Relaxed surfaces of Ba2Ca3Si2N6 (P-1)

Miller indices refer to the conventional cell with roughly a = 6.0 Å, b = 8.1 Å, c = 9.4 Å, alpha = 77.1°, beta = 80.1°, gamma = 71.9°. A slab's termination, or an adsorbate's site, needn't be the most stable one. Unless it was free, the lattice is the bulk crystal's, which may come from another functional.

A (011) slab (8 Ba, 12 Ca, 24 N and 8 Si atoms), relaxed in r2SCAN:
52
Lattice="6.0291 0 0 0.891 10.8755 0 0 0 28.5901" pbc="T T F"
Ba 5.222 2.721 8.078
Ba 2.651 8.158 8.078
N 4.411 0.447 9.385
Si 2.34 4.276 9.438
N 1.842 5.884 9.385
Si 5.799 9.714 9.438
N 1.308 2.951 9.588
N 4.767 8.389 9.588
N 3.99 3.999 9.785
N 1.42 9.436 9.785
Ca 0.512 0.854 10.538
Ca 3.972 6.292 10.538
Ca 3.445 1.968 11.016
Ca 0.876 7.406 11.016
Ca 6.174 4.06 11.439
Ca 3.604 9.497 11.438
N 5.398 1.992 12.344
N 2.829 7.43 12.345
N 1.922 0.671 12.391
N 5.382 6.108 12.392
Si 0.857 1.776 13.231
Si 4.316 7.214 13.231
N 1.535 3.39 13.622
N 4.995 8.828 13.623
Ba 3.879 0.64 14.34
Ba 4.323 4.064 14.25
Ba 1.309 6.077 14.34
Ba 1.753 9.501 14.25
N 0.637 1.313 14.967
N 4.097 6.751 14.968
Si 1.315 2.927 15.359
Si 4.775 8.365 15.36
N 2.803 2.711 16.245
N 6.279 4.033 16.198
N 6.263 8.149 16.246
N 3.71 9.47 16.199
Ca 2.028 0.644 17.152
Ca 5.487 6.081 17.151
Ca 4.756 2.735 17.574
Ca 2.186 8.173 17.574
Ca 1.66 3.849 18.052
Ca 5.12 9.287 18.052
N 4.212 0.705 18.805
N 1.642 6.142 18.805
N 0.865 1.752 19.002
N 4.324 7.19 19.002
Si 5.862 0.427 19.152
N 3.79 4.257 19.205
Si 3.292 5.865 19.152
N 1.22 9.694 19.205
Ba 2.981 1.983 20.513
Ba 6.439 7.42 20.512

A (011) slab (8 Ba, 12 Ca, 24 N and 8 Si atoms), relaxed in r2SCAN with the first 18 atoms held:
52
Lattice="6.0291 0 0 0.891 10.8755 0 0 0 29.3755" pbc="T T F"
Si 5.934 9.619 12.523
Si 2.246 4.101 12.59
N 3.758 3.855 13.441
N 1.321 5.355 13.397
N 1.419 9.342 13.359
N 4.998 10.819 13.393
Ca 0.182 0.625 14.296
Ca 6.581 7.416 14.589
Ca 3.339 1.836 14.698
Ca 5.811 4.102 14.678
Ca 3.461 9.398 14.787
Ca 2.939 5.312 15.079
N 5.393 2.083 15.935
N 1.8 0.583 15.979
N 5.044 5.994 15.983
N 2.594 7.472 16.016
Si 0.876 1.837 16.786
Si 4.107 7.194 16.852
Ca 4.635 7.359 7.966
Ca 1.448 5.324 8.943
Ca 1.672 9.366 8.973
N 6.322 7.4 9.418
N 6.175 3.695 9.637
N 3.738 8.564 9.581
N 2.041 1.617 9.713
Ba 4.636 1.794 10.349
Si 5.281 8.46 10.42
Si 1.477 3.007 10.512
N 6.235 9.925 10.746
N 2.514 4.473 10.846
Ba 5.171 5.212 11.55
Ba 3.007 10.782 11.556
Ba 2.253 7.322 11.699
N 5.076 8.076 12.157
N 1.247 2.652 12.283
N 1.875 3.286 17.093
N 4.966 8.737 17.219
Ba 1.759 9.491 17.676
Ba 3.98 0.726 17.825
Ba 1.005 6.031 17.819
N 0.607 1.465 18.529
N 3.807 6.888 18.63
Si 1.644 2.931 18.864
Ba 4.514 4.144 19.026
Si 4.76 8.353 18.955
N 2.975 2.243 19.739
N 1.08 4.321 19.662
N 6.304 8.249 19.795
N 3.719 9.413 19.958
Ca 1.674 0.613 20.433
Ca 2.341 7.447 20.403
Ca 5.407 9.454 21.41

A (001) slab (8 Ba, 12 Ca, 24 N and 8 Si atoms), relaxed in r2SCAN:
52
Lattice="6.0291 0 0 2.5104 7.6538 0 0 0 32.085" pbc="T T F"
Ba 5.783 0.242 7.656
Ca 6.702 4.701 7.948
N 5.454 6.788 8.12
N 2.78 5.438 8.572
N 1.541 1.803 8.726
Ca 3.368 3.19 8.961
Si 2.631 0.516 9.238
Si 4.378 5.846 9.177
N 5.247 4.409 9.677
N 4.138 1.155 9.844
N 4.327 7.114 10.465
Ca 6.058 2.324 10.605
Ba 7.38 6.254 10.806
Ca 3.115 1.04 12.249
Ba 4.43 4.94 12.33
N 1.621 3.95 12.656
N 5.228 2.253 12.975
N 6.462 6.577 13.38
Si 6.74 2.806 13.666
Si 7.392 5.203 13.955
N 1.649 1.426 14.212
Ca 5.558 0.311 14.315
N 2.871 5.783 14.626
N 6.491 4.067 15.021
Ba 3.679 3.121 15.092
Ca 4.909 6.969 15.093
Ba 1.179 1.923 16.993
Ca 2.46 5.728 16.992
N 4.396 0.977 17.064
N 4.498 6.914 17.459
Ca 5.329 4.733 17.77
N 3.209 3.617 17.873
Si 6.006 7.494 18.13
Si 4.147 2.238 18.419
N 6.935 6.121 18.705
N 5.659 2.791 19.11
N 3.237 1.094 19.429
Ba 0.428 0.104 19.755
Ca 1.743 4.004 19.836
Ba 6.017 6.444 21.279
Ca 4.83 2.72 21.48
N 3.042 5.583 21.62
N 6.749 3.889 22.241
N 5.641 0.635 22.408
Si 2.227 4.528 22.847
Si 2.991 6.852 22.908
Ca 1.49 1.854 23.124
N 3.317 3.241 23.359
N 4.588 7.26 23.513
N 7.943 5.909 23.965
Ca 4.185 0.343 24.137
Ba 5.104 4.802 24.429

A (10-1) slab (12 Ba, 18 Ca, 36 N and 12 Si atoms), relaxed in r2SCAN with the first 26 atoms held:
78
Lattice="8.055 0 0 -4.0738 11.3173 0 0 0 27.9322" pbc="T T F"
Ba 5.854 5.006 12.501
Ca 1.77 5.035 12.552
Ba 3.828 10.949 12.607
Ca -0.187 10.958 12.609
N -2.364 8.572 12.674
N -0.274 2.915 12.944
N -0.012 6.723 13.036
N 2.102 1.165 13.213
N 3.569 6.556 13.365
Ca 1.805 8.153 13.352
N 5.638 0.966 13.601
Si -1.02 7.985 13.722
Si 1.078 2.375 13.961
Si 4.559 7.866 13.971
Si 6.657 2.256 14.21
N -0.001 9.275 14.331
Ca 3.832 2.088 14.58
N 2.068 3.685 14.567
N 3.535 9.076 14.72
N 5.649 3.518 14.896
N -2.144 7.326 14.989
N -0.054 1.669 15.258
Ba -2.265 10.609 15.325
Ca 1.75 10.6 15.323
Ba -0.217 5.235 15.431
Ca 3.868 5.206 15.38
Ba 4.011 1.808 7.835
Ba 2.041 7.74 7.825
Ca -2.261 7.532 8.089
Ca -0.274 1.564 8.199
N 3.829 5.308 8.198
N 1.86 10.95 8.416
N 6.106 3.242 8.552
N 1.71 3.107 8.744
Ca -0.086 4.601 8.837
N 4.113 8.984 8.769
N -0.332 8.867 8.907
Si 5.141 4.598 9.144
Si 2.666 4.503 9.303
Si 3.13 10.275 9.441
Si 0.648 10.213 9.519
N -1.853 5.889 9.7
N 0.186 0.248 10.024
N 1.603 5.718 10.013
Ca -2.137 9.986 9.972
N 3.702 0.149 10.22
N 3.977 3.945 10.421
Ca -0.09 7.227 10.665
N 1.935 9.605 10.677
Ca 2.018 1.812 10.778
Ba 3.857 7.132 10.753
Ba 5.843 1.795 10.906
Ba -0.206 8.446 17.026
Ba 1.78 3.109 17.18
Ca 3.619 8.429 17.155
N 3.702 0.636 17.255
Ca 5.727 3.014 17.267
N 1.66 6.296 17.511
N 1.935 10.091 17.712
N 4.034 4.523 17.92
N -2.604 9.993 17.908
Ca 7.775 0.255 17.961
N -0.565 4.352 18.232
Si 4.99 0.028 18.413
Si -1.567 11.283 18.491
Si 2.971 5.738 18.629
Si 0.496 5.643 18.788
N 5.969 1.374 19.026
Ca 5.723 5.64 19.095
N 1.524 1.257 19.163
N 3.927 7.133 19.188
N -0.469 6.999 19.381
N -0.296 10.608 19.517
N 1.808 4.933 19.735
Ca -2.144 8.677 19.733
Ca -0.157 2.709 19.843
Ba 3.596 2.501 20.107
Ba 1.626 8.433 20.097

A (101) slab (12 Ba, 18 Ca, 36 N and 12 Si atoms), relaxed in r2SCAN:
78
Lattice="8.055 0 0 0.2232 10.2385 0 0 0 30.1884" pbc="T T F"
Ba 3.702 1.22 7.532
Ba 7.877 6.37 7.661
N 6.021 0.486 8.513
Ca 3.342 7.604 8.515
N 2.244 9.668 8.459
Ca 7.203 2.559 8.557
N 6.151 4.639 8.578
N 2.106 5.552 8.64
Ca 8.18 9.618 9.62
Ca 4.036 4.463 9.746
Si 5.198 0.128 10.01
Si 2.949 9.955 10.044
N 3.748 1.215 10.114
Si 1.277 5.186 10.138
Si 6.856 4.877 10.174
N 4.369 8.881 10.17
N 0.17 3.741 10.292
N 7.932 6.332 10.257
N 6.306 0.147 11.322
N 1.808 9.811 11.312
N 5.711 4.758 11.438
N 2.382 5.157 11.452
Ba 1.899 2.395 11.899
Ba 6.012 7.522 11.89
Ca 6.02 2.451 12.037
Ca 2.005 7.475 12.005
Ba 4.143 10.091 13.047
Ca 8.176 10.109 12.952
Ca 4.032 4.98 13.173
Ba 8.061 4.975 13.297
N 0.212 7.812 13.646
N 7.751 2.162 13.684
N 4.201 2.552 13.662
N 3.767 7.413 13.666
N 2.061 0.979 15.065
Ca 5.948 1.78 15.105
Si 0.712 2.176 15.113
Si 3.188 2.471 15.089
N 1.825 3.612 15.133
N 6.137 6.314 15.055
Si 4.774 7.455 15.1
Si 7.25 7.75 15.075
Ca 2.015 8.146 15.084
N 5.901 8.947 15.123
N 7.751 2.114 16.543
N 4.195 2.513 16.523
N 3.762 7.374 16.526
N 0.212 7.764 16.504
Ba 7.956 4.951 16.892
Ca 3.931 4.946 17.016
Ba 4.043 10.074 17.142
Ca 8.064 10.055 17.236
Ca 5.958 2.451 18.183
Ca 1.942 7.475 18.151
Ba 1.951 2.404 18.298
Ba 6.064 7.531 18.289
N 5.581 4.769 18.736
N 2.251 5.168 18.75
N 6.154 0.115 18.876
N 1.656 9.78 18.867
N 8.085 3.594 19.931
N 7.793 6.185 19.896
N 3.593 1.045 20.018
Si 1.106 5.05 20.014
Si 6.685 4.741 20.051
N 4.215 8.711 20.074
Si 5.237 10.21 20.144
Si 2.765 9.798 20.178
Ca 3.926 5.463 20.443
Ca 7.837 0.308 20.569
N 5.856 4.374 21.548
N 1.812 5.287 21.61
Ca 0.76 7.367 21.631
N 5.718 0.258 21.73
Ca 4.62 2.322 21.673
N 1.942 9.44 21.676
Ba 0.085 3.557 22.528
Ba 4.26 8.707 22.656
